Relaxed structures: In2Se3-tet on HfSe2

In the stack, the two sheets are strained by up to about 3% to share a cell.

The stack (Hf13In24Se62), relaxed in r2SCAN+rVV10:
99
Lattice="13.7518 0 0 -6.8759 11.9094 0 0 0 27.3471" pbc="T T F"
Se 7.934 0.31 7.03
Se 4.235 1.221 7.031
Se 0.533 2.133 7.029
Se 10.577 3.051 7.03
Se 6.878 3.969 7.03
Se 3.18 4.884 7.027
Se -0.53 5.799 7.025
Se 9.517 6.715 7.029
Se 5.821 7.635 7.03
Se 2.117 8.553 7.025
Se -1.589 9.468 7.027
Se -5.291 10.381 7.032
Se 4.762 11.302 7.03
Hf 1.59 6.413 8.546
Hf -2.118 7.326 8.55
Hf 0.002 0 8.559
Hf 10.05 0.918 8.56
Hf 6.349 1.832 8.562
Hf 2.649 2.747 8.555
Hf -1.056 3.662 8.552
Hf 8.991 4.579 8.56
Hf 5.291 5.496 8.557
Hf 7.933 8.244 8.558
Hf 4.233 9.164 8.554
Hf 0.528 10.08 8.552
Hf -3.173 10.992 8.557
Se 2.12 0.611 10.094
Se 12.171 1.526 10.092
Se 8.463 2.441 10.098
Se 4.766 3.365 10.093
Se 1.068 4.278 10.074
Se -2.638 5.182 10.081
Se 7.407 6.106 10.095
Se 3.702 7.033 10.077
Se -0.003 7.937 10.066
Se -3.704 8.847 10.087
Se 6.346 9.774 10.095
Se 2.637 10.691 10.085
Se -1.063 11.602 10.09
Se 0.308 0.17 13.556
Se 7.192 0.172 13.562
Se 3.746 2.152 13.56
Se 10.621 2.158 13.559
Se 0.302 4.14 13.578
Se 7.185 4.139 13.556
Se -3.131 6.133 13.571
Se 3.748 6.116 13.575
Se 0.314 8.112 13.586
Se 7.187 8.109 13.558
Se -3.125 10.101 13.564
Se 3.754 10.09 13.566
In 4.897 0.172 14.838
In 11.772 0.172 14.837
In 1.457 2.149 14.839
In 8.333 2.158 14.838
In -1.988 4.14 14.843
In 4.898 4.133 14.84
In 1.458 6.123 14.847
In 8.327 6.126 14.839
In -1.986 8.115 14.844
In 4.899 8.109 14.84
In -5.42 10.096 14.836
In 1.462 10.102 14.844
Se 4.893 0.17 17.345
Se 11.768 0.17 17.344
Se 1.454 2.154 17.346
Se 8.33 2.155 17.345
Se -1.987 4.14 17.348
Se 4.893 4.138 17.346
Se 8.329 6.124 17.346
Se -1.984 8.11 17.349
Se 4.893 8.108 17.346
Se -5.422 10.094 17.343
Se 1.455 10.095 17.349
Se 1.454 6.123 17.351
In 2.6 0.17 19.041
In 9.476 0.17 19.041
In -0.838 2.155 19.041
In 6.039 2.156 19.041
In 2.6 4.14 19.042
In 9.476 4.139 19.041
In -0.838 6.124 19.042
In 6.038 6.124 19.041
In -4.276 8.109 19.041
In 2.6 8.11 19.042
In -0.838 10.095 19.041
In 6.038 10.094 19.041
Se 0.309 0.17 20.381
Se 7.185 0.171 20.382
Se 3.747 2.155 20.382
Se 10.623 2.155 20.382
Se 0.309 4.14 20.382
Se 7.186 4.14 20.382
Se -3.129 6.125 20.382
Se 3.748 6.125 20.382
Se 0.309 8.11 20.382
Se 7.186 8.11 20.381
Se -3.129 10.095 20.381
Se 3.748 10.095 20.382
